Relaxed surfaces of AgTa4S8 (P3m1)

Miller indices refer to the conventional cell with roughly a = 6.8 Å, c = 6.5 Å. A slab's termination, or an adsorbate's site, needn't be the most stable one. Unless it was free, the lattice is the bulk crystal's, which may come from another functional.

A (0001) slab (2 Ag, 16 S and 8 Ta atoms, net moment 0.7 μB), relaxed in r2SCAN with the first 13 atoms held:
26
Lattice="6.8481 0 0 -3.4241 5.9307 0 0 0 26.7212" pbc="T T F"
S 0 1.993 6.479
S 3.424 1.977 6.514
S -1.698 4.934 6.479
S 1.698 4.934 6.479
Ta 0 0 7.923
Ta -1.703 2.971 7.994
Ta 1.703 2.971 7.994
Ta 0 5.92 7.994
S 1.693 0.977 9.475
S 5.155 0.977 9.475
S 0 3.954 9.502
S 3.424 3.976 9.475
Ag 0 0 11.374
S 3.424 1.977 12.801
S 0 2.022 13.12
S -1.673 4.92 13.12
S 1.673 4.92 13.12
Ta 0 0 14.485
Ta 3.424 0.242 14.551
Ta 1.922 2.844 14.551
Ta 4.926 2.844 14.551
S 0 3.954 15.832
S 1.707 0.985 16.12
S 5.142 0.985 16.12
S 3.424 3.96 16.12
Ag 0 0 17.765

A (0001) slab (2 Ag, 16 S and 8 Ta atoms, net moment 0.8 μB), relaxed in r2SCAN with the first 13 atoms held:
26
Lattice="6.8481 0 0 -3.4241 5.9307 0 0 0 26.7212" pbc="T T F"
Ag 0 0 6.441
S 1.713 0.989 8.079
S 5.135 0.989 8.079
S 3.424 3.953 8.079
S 0 3.954 8.353
Ta 0 0 9.692
Ta 3.424 0.224 9.651
Ta 1.906 2.853 9.651
Ta 4.942 2.853 9.651
S 0 2.017 11.089
S -1.677 4.922 11.089
S 1.677 4.922 11.089
S 3.424 1.977 11.374
Ag 0 0 12.847
S 1.735 1.001 14.692
S 5.114 1.001 14.692
S 3.424 3.928 14.692
S 0 3.954 14.678
Ta 0 0 16.199
Ta -1.698 2.974 16.192
Ta 1.698 2.974 16.192
Ta 0 5.914 16.192
S 0 1.973 17.688
S 3.424 1.977 17.671
S -1.715 4.944 17.688
S 1.715 4.944 17.688

A (0001) slab with F added as an adsorbate (2 Ag, 1 F, 16 S and 8 Ta atoms, net moment 0.5 μB), relaxed in r2SCAN with the first 13 atoms held:
27
Lattice="6.8481 0 0 -3.4241 5.9307 0 0 0 26.7212" pbc="T T F"
S 0 1.993 6.479
S 3.424 1.977 6.514
S -1.698 4.934 6.479
S 1.698 4.934 6.479
Ta 0 0 7.923
Ta -1.703 2.971 7.994
Ta 1.703 2.971 7.994
Ta 0 5.92 7.994
S 1.693 0.977 9.475
S 5.155 0.977 9.475
S 0 3.954 9.502
S 3.424 3.976 9.475
Ag 0 0 11.374
S 3.424 1.615 12.958
S -1.68 4.645 13.071
S 1.68 4.645 13.071
S 0 1.769 13.228
Ta 1.96 2.711 14.582
Ta 4.888 2.711 14.582
Ta 3.424 5.575 14.562
Ta 0 5.67 14.62
S 1.719 0.724 16.041
S 5.129 0.724 16.041
S 0 3.642 15.95
S 3.424 3.73 16.254
Ag 3.424 5.275 18.031
F 0 1.069 19.012

A (0001) slab with F added as an adsorbate (2 Ag, 1 F, 16 S and 8 Ta atoms, net moment 2.2 μB), relaxed in r2SCAN with the first 13 atoms held:
27
Lattice="6.8481 0 0 -3.4241 5.9307 0 0 0 26.7212" pbc="T T F"
S 0 1.993 6.479
S 3.424 1.977 6.514
S -1.698 4.934 6.479
S 1.698 4.934 6.479
Ta 0 0 7.923
Ta -1.703 2.971 7.994
Ta 1.703 2.971 7.994
Ta 0 5.92 7.994
S 1.693 0.977 9.475
S 5.155 0.977 9.475
S 0 3.954 9.502
S 3.424 3.976 9.475
Ag 0 0 11.374
S 3.468 1.452 13.072
S -1.631 4.469 13.083
S 1.717 4.469 13.085
S 0.041 1.518 13.36
Ta 1.982 2.584 14.641
Ta 4.951 2.598 14.633
Ta 3.477 5.209 14.665
Ta 0.047 5.452 14.692
S 0.061 3.464 16.032
S 1.751 0.509 16.069
S 5.185 0.488 16.057
S 3.426 3.492 16.404
Ag 5.002 2.602 17.941
F -0.349 1.757 18.94

A (0001) slab (2 Ag, 16 S and 8 Ta atoms, net moment 0.6 μB), relaxed in r2SCAN with the first 13 atoms held:
26
Lattice="6.8481 0 0 -3.4241 5.9307 0 0 0 26.7212" pbc="T T F"
S 0 1.993 6.479
S 3.424 1.977 6.514
S -1.698 4.934 6.479
S 1.698 4.934 6.479
Ta 0 0 7.923
Ta -1.703 2.971 7.994
Ta 1.703 2.971 7.994
Ta 0 5.92 7.994
S 1.693 0.977 9.475
S 5.155 0.977 9.475
S 0 3.954 9.502
S 3.424 3.976 9.475
Ag 0 0 11.374
S -1.655 4.475 13.035
S 1.655 4.475 13.035
S 3.424 1.476 13.19
S 0 1.473 13.391
Ta 3.424 5.11 14.624
Ta 1.846 2.671 14.658
Ta 5.002 2.671 14.658
Ta 0 5.383 14.676
S 1.72 0.513 16.049
S 5.128 0.513 16.049
S 0 3.45 16.156
S 3.424 3.311 16.407
Ag 3.424 5.505 17.667
